Relaxed structures from a DFT study of the aqueous half-reaction [Fe(CN)(H2O)5]²⁺ + e⁻ ⇌ [Fe(CN)(H2O)5]⁺; ligand, in any protonation state: cyanide

They can include metastable forms and fragments. Learned potentials proposed many of the starting structures.

A dissolved species (1 C, 1 Fe, 12 H, 1 N and 6 O atoms, charge +2, sextet), relaxed in B3LYP-D4 in a continuum of water:
21
pbc="F F F"
Fe -0.024 -0.263 0.222
C -1.74 2.235 1.79
N -1.142 1.415 1.249
O -0.122 -1.685 -1.464
O 1.353 0.714 1.599
O 1.99 -1.274 0.109
O -0.664 -1.504 1.395
O 0.627 1.133 -1.212
O -2.005 -0.051 -0.85
H -2.309 3.008 2.299
H -0.902 -1.453 -1.997
H 0.633 -1.705 -2.075
H 2.262 0.407 1.44
H 1.387 1.685 1.632
H 1.914 -2.242 0.124
H 2.49 -1.066 -0.699
H -0.942 -2.385 1.095
H 1.46 1.597 -1.027
H 0.672 0.844 -2.139
H -2.174 0.833 -1.218
H -2.766 -0.242 -0.275

A dissolved species (1 C, 1 Fe, 10 H, 1 N and 5 O atoms, charge +2, sextet), relaxed in B3LYP-D4 in a continuum of water:
18
pbc="F F F"
Fe 0.02 0.025 -0.381
C -2.524 2.085 -0.006
N -1.639 1.36 -0.121
O 1.34 1.517 0.228
O 1.602 -1.353 -0.269
O -0.247 -0.338 1.728
O 0.17 0.373 -2.164
O -1.287 -1.581 -0.581
H 1.811 1.402 1.071
H -1.23 -2.106 -1.397
H 1.376 -2.246 0.043
H 0.899 0.018 -2.699
H -0.358 0.43 2.314
H -1.373 -2.208 0.158
H 1.996 1.816 -0.425
H 0.43 -0.895 2.148
H 2.375 -1.07 0.251
H -3.361 2.77 0.103

A dissolved species (1 C, 1 Fe, 10 H, 1 N and 5 O atoms, charge +2, sextet), relaxed in B3LYP-D4 in a continuum of water:
18
pbc="F F F"
Fe -0.176 0.337 -0.009
C -2.785 -1.46 -0.909
N -1.86 -0.853 -0.596
O 0.36 0.567 -2.008
O -0.431 -0.224 1.981
O 0.915 -1.515 -0.184
O -1.161 1.866 0.11
O 1.667 1.199 0.51
H -3.66 -2.033 -1.207
H 0.446 1.474 -2.349
H 1.124 0.064 -2.34
H 0.249 -0.786 2.391
H -0.642 0.477 2.621
H 0.5 -2.333 0.137
H 1.812 -1.51 0.191
H -0.783 2.701 0.431
H 2.037 0.93 1.369
H 2.386 1.1 -0.139

A dissolved species (1 C, 1 Fe, 10 H, 1 N and 5 O atoms, charge +2, sextet), relaxed in B3LYP-D4 in a continuum of water:
18
pbc="F F F"
Fe -0.058 0.12 -0.275
C -1.116 1.301 -2.99
N -0.723 0.858 -1.972
O 0.002 -1.83 -0.958
O -1.97 -0.146 0.423
O 0.627 -0.661 1.532
O 1.908 0.322 -0.82
O 0.026 1.95 0.681
H -0.624 -2.458 -0.554
H 0.871 -2.271 -0.972
H -2.697 -0.308 -0.204
H -2.102 -0.744 1.18
H 0.427 -0.179 2.354
H 0.48 -1.606 1.712
H 2.585 0.299 -0.121
H 2.161 1.022 -1.447
H 0.873 2.195 1.094
H -0.671 2.135 1.337

A dissolved species (1 C, 1 Fe, 12 H, 1 N and 6 O atoms, charge +2, sextet), relaxed in B3LYP-D4 in a continuum of water:
21
pbc="F F F"
Fe 0.084 0.085 -0.157
C 0.554 2.417 -2.211
N 0.376 1.541 -1.444
O -1.878 0.994 0.374
O -1.467 -0.9 -1.265
O 2.105 -0.189 0.485
O -0.324 -1.271 1.333
O 0.532 1.525 1.493
O 1.105 -1.264 -1.572
H -1.906 1.955 0.23
H -2.091 0.87 1.316
H -2.344 -0.688 -0.903
H -1.421 -1.868 -1.354
H 2.742 -0.349 -0.232
H 2.422 0.578 0.993
H 0.41 -1.732 1.774
H -1.052 -1.907 1.226
H 0.219 2.425 1.298
H 0.083 1.274 2.319
H 1.171 -2.182 -1.257
H 0.679 -1.315 -2.445

A dissolved species (1 C, 1 Fe, 10 H, 1 N and 5 O atoms, charge +2, sextet), relaxed in B3LYP-D4 in a continuum of water:
18
pbc="F F F"
Fe -0.123 0.119 -0.251
C -0.979 1.399 -2.992
N -0.654 0.919 -1.966
O -0.148 -1.819 -0.97
O -2.062 -0.091 0.384
O 0.451 -0.741 1.557
O 1.869 0.269 -0.726
O -0.044 1.919 0.759
H 0.715 -2.243 -1.128
H -0.696 -2.466 -0.49
H -2.237 -0.701 1.123
H -2.772 -0.216 -0.27
H 0.913 -1.597 1.54
H 0.898 -0.187 2.22
H 2.521 0.23 -0.005
H 2.166 0.954 -1.351
H 0.833 2.22 1.057
H -0.652 2.034 1.511

A dissolved species (1 C, 1 Fe, 10 H, 1 N and 5 O atoms, charge +2, sextet), relaxed in B3LYP-D4 in a continuum of water:
18
pbc="F F F"
Fe -0.279 0.019 0.119
C -3.32 0.369 0.841
N -2.181 0.238 0.567
O -0.612 0.604 -1.823
O 0.222 1.966 0.6
O 1.731 -0.204 -0.377
O 0.226 -0.585 2.01
O -0.468 -1.97 -0.417
H 0.068 0.402 -2.49
H -1.48 0.454 -2.237
H 0.353 2.577 -0.147
H 0.967 2.105 1.213
H 2.238 0.584 -0.638
H 1.981 -0.92 -0.987
H -0.305 -0.29 2.771
H 1.162 -0.546 2.275
H -0.368 -2.187 -1.361
H 0.065 -2.617 0.079

A dissolved species (1 C, 1 Fe, 10 H, 1 N and 5 O atoms, charge +2, sextet), relaxed in B3LYP-D4 in a continuum of water:
18
pbc="F F F"
Fe -0.279 0.041 -0.05
C -2.132 0.233 -0.99
N -3.169 0.346 -1.514
O -0.984 -1.346 1.282
O 0.562 1.422 -1.319
O 1.574 -0.118 0.905
O -0.673 1.531 1.319
O 0.375 -1.481 -1.275
H -1.749 -1.9 1.046
H -0.338 -1.921 1.73
H 1.533 1.443 -1.391
H 0.204 1.537 -2.218
H 1.926 0.651 1.386
H 2.319 -0.523 0.427
H -0.626 1.31 2.266
H -0.217 2.384 1.201
H 0.609 -2.337 -0.873
H 1.063 -1.274 -1.932

A dissolved species (1 C, 1 Fe, 10 H, 1 N and 5 O atoms, charge +2, sextet), relaxed in B3LYP-D4 in a continuum of water:
18
pbc="F F F"
Fe -0.162 -0.379 0.077
C 1.351 2.606 0.064
N 0.832 1.581 0.069
O -0.913 -2.034 0.169
O -1.341 0.477 1.582
O 1.315 -0.889 1.469
O -1.482 0.471 -1.322
O 1.077 -0.774 -1.563
H 1.841 3.577 0.058
H -1.746 -2.247 -0.284
H -2.152 -0.007 1.811
H -1.583 1.418 1.539
H 2.213 -0.526 1.379
H 1.42 -1.843 1.634
H -1.442 0.087 -2.215
H -2.422 0.482 -1.071
H 1.278 -1.712 -1.724
H 1.914 -0.289 -1.67

A dissolved species with 12 outer waters (1 C, 1 Fe, 34 H, 1 N and 17 O atoms, charge +2, sextet), relaxed in B3LYP-D4 in a continuum of water:
54
pbc="F F F"
Fe -1.336 -0.098 -0.05
C -3.947 1.93 0.488
N -3.05 1.231 0.316
O -0.112 1.49 0.156
O 0.281 -1.404 -0.059
O -1.434 -0.359 2.057
O -1.466 0.161 -1.905
O -2.677 -1.677 -0.161
H 0.284 1.869 0.991
H -2.502 -2.31 -0.914
H 0.059 -2.374 0.028
H -1.322 1.063 -2.234
H -0.656 -0.078 2.612
H -2.68 -2.238 0.653
H 0.602 1.552 -0.554
H -1.605 -1.302 2.288
H 0.997 -1.217 0.618
H -4.795 2.589 0.651
O 1.616 3.48 -3.564
H 2.404 3.541 -4.128
H 0.885 3.335 -4.185
O 3.358 1.5 0.713
H 2.927 1.569 -0.168
H 3.096 0.608 1.031
O -0.723 -1.692 -3.664
H -1.058 -1.511 -4.555
H -1.05 -0.945 -3.089
O 1.275 2.546 2.165
H 1.247 3.52 2.325
H 2.127 2.338 1.706
O 0.687 0.353 3.526
H 0.912 1.271 3.221
H 0.657 0.367 4.494
O -0.405 -3.985 0.099
H 0.29 -4.654 0.002
H -0.944 -4.014 -0.727
O 2.22 -0.899 1.677
H 2.727 -1.678 1.951
H 1.764 -0.565 2.488
O -1.997 -3.452 -2.051
H -1.553 -2.92 -2.762
H -2.67 -3.996 -2.49
O -2.047 -3.039 2.086
H -2.555 -3.644 2.647
H -1.421 -3.588 1.561
O 1.813 1.541 -1.626
H 1.823 0.647 -2.05
H 1.75 2.207 -2.351
O 1.756 -1.086 -2.437
H 1.305 -1.28 -1.587
H 1.057 -1.283 -3.094
O 1.091 5.238 2.658
H 1.73 5.55 3.32
H 1.261 5.791 1.879

A dissolved species (1 C, 1 Fe, 10 H, 1 N and 5 O atoms, charge +1, quintet), relaxed in B3LYP-D4 in a continuum of water:
18
pbc="F F F"
Fe -0.234 -0.098 -0.011
C -1.985 -1.005 0.763
N -2.952 -1.508 1.189
O -1.139 1.883 -0.211
O -0.735 -0.486 -2.102
O 1.541 0.863 -0.839
O 0.565 0.455 1.953
O 0.945 -1.931 0.033
H -0.538 2.634 -0.077
H -1.899 2.052 0.371
H -0.481 0.192 -2.749
H -1.668 -0.682 -2.287
H 2.119 1.342 -0.225
H 2.133 0.331 -1.394
H 0.3 -0.102 2.702
H 1.53 0.537 2.019
H 0.609 -2.634 0.612
H 1.887 -1.842 0.253

A dissolved species (1 C, 1 Fe, 8 H, 1 N and 4 O atoms, charge +1, quintet), relaxed in B3LYP-D4 in a continuum of water:
15
pbc="F F F"
Fe -0.128 -0.034 -0.199
C -1.409 -0.685 -1.699
N -2.14 -1.068 -2.529
O -0.178 -1.018 1.637
O -1.508 1.416 0.618
O 1.183 1.546 -0.512
O 1.502 -1.34 -0.775
H -1.297 1.868 1.451
H 1.279 -2.245 -1.046
H 0.594 -1.531 1.927
H 1.939 1.438 -1.111
H 2.281 -1.419 -0.201
H -2.446 1.173 0.676
H -0.511 -0.546 2.419
H 0.84 2.444 -0.655

A dissolved species (1 C, 1 Fe, 10 H, 1 N and 5 O atoms, charge +1, quintet), relaxed in B3LYP-D4 in a continuum of water:
18
pbc="F F F"
Fe -0.078 -0.167 -0.093
C -0.601 -2.084 -0.833
N -0.899 -3.142 -1.238
O 0.369 -0.875 1.932
O -0.667 0.895 -1.919
O -2.052 0.361 0.656
O 1.981 -0.338 -0.748
O 0.611 1.781 0.648
H 0.597 -1.812 2.034
H 1.029 -0.387 2.451
H -0.245 1.751 -2.098
H -0.6 0.393 -2.747
H -2.382 -0.227 1.355
H -2.752 0.38 -0.017
H 2.635 0.152 -0.223
H 2.334 -1.238 -0.836
H 0.357 2.005 1.558
H 0.365 2.555 0.116

A dissolved species (1 C, 1 Fe, 10 H, 1 N and 5 O atoms, charge +1, quintet), relaxed in B3LYP-D4 in a continuum of water:
18
pbc="F F F"
Fe -0.045 -0.145 0.145
C -0.157 -2.072 1.018
N -0.224 -3.138 1.497
O -1.413 -0.62 -1.485
O 0.079 1.915 -0.742
O 1.311 0.659 1.647
O -1.699 0.729 1.235
O 1.639 -0.527 -1.166
H -1.345 -0.111 -2.309
H -1.506 -1.548 -1.753
H 0.465 1.929 -1.632
H -0.78 2.357 -0.834
H 1.861 1.42 1.402
H 1.898 0.046 2.117
H -1.567 0.785 2.195
H -2.549 0.272 1.118
H 2.486 -0.65 -0.706
H 1.546 -1.3 -1.746

A dissolved species with 12 outer waters (1 C, 1 Fe, 34 H, 1 N and 17 O atoms, charge +1, quintet), relaxed in B3LYP-D4 in a continuum of water:
54
pbc="F F F"
Fe -0.457 0.256 0.196
C -0.653 -1.771 0.852
N -0.796 -2.874 1.222
O -1.588 -0.167 -1.662
O -0.288 2.383 -0.475
O 0.585 0.835 2.056
O -2.366 0.78 1.125
O 1.415 -0.012 -0.846
H -1.553 0.607 -2.264
H -1.13 -0.899 -2.153
H -0.426 2.428 -1.452
H -1.032 2.908 -0.084
H 1.014 1.712 1.952
H 1.331 0.202 2.245
H -2.3 0.609 2.099
H -3.077 0.193 0.751
H 2.211 0.403 -0.423
H 1.65 -0.971 -0.962
O -0.827 2.076 -3.132
H -1.136 2.695 -3.809
H -0.039 1.608 -3.502
O -3.981 -0.81 -0.325
H -3.249 -0.703 -0.97
H -3.901 -1.737 -0.002
O 1.828 3.113 1.068
H 1.12 3.042 0.383
H 1.904 4.051 1.299
O 2.1 -3.331 1.411
H 1.129 -3.386 1.533
H 2.466 -4.151 1.777
O 3.535 1.102 0.417
H 3.096 1.951 0.666
H 4.321 1.34 -0.096
O 1.989 -2.625 -1.237
H 2.106 -2.994 -0.329
H 2.826 -2.783 -1.699
O 1.276 0.432 -3.581
H 1.457 0.371 -2.612
H 2.126 0.63 -4.002
O -2.497 3.477 0.677
H -2.348 3.964 1.502
H -2.63 2.539 0.95
O 2.737 -0.762 2.387
H 2.58 -1.664 2.032
H 3.214 -0.273 1.685
O -0.123 -2.005 -3.05
H 0.39 -1.289 -3.478
H 0.51 -2.375 -2.399
O -1.594 0.439 3.703
H -0.72 0.648 3.298
H -1.783 1.177 4.303
O -3.623 -3.423 0.618
H -2.686 -3.357 0.897
H -4.113 -3.607 1.435
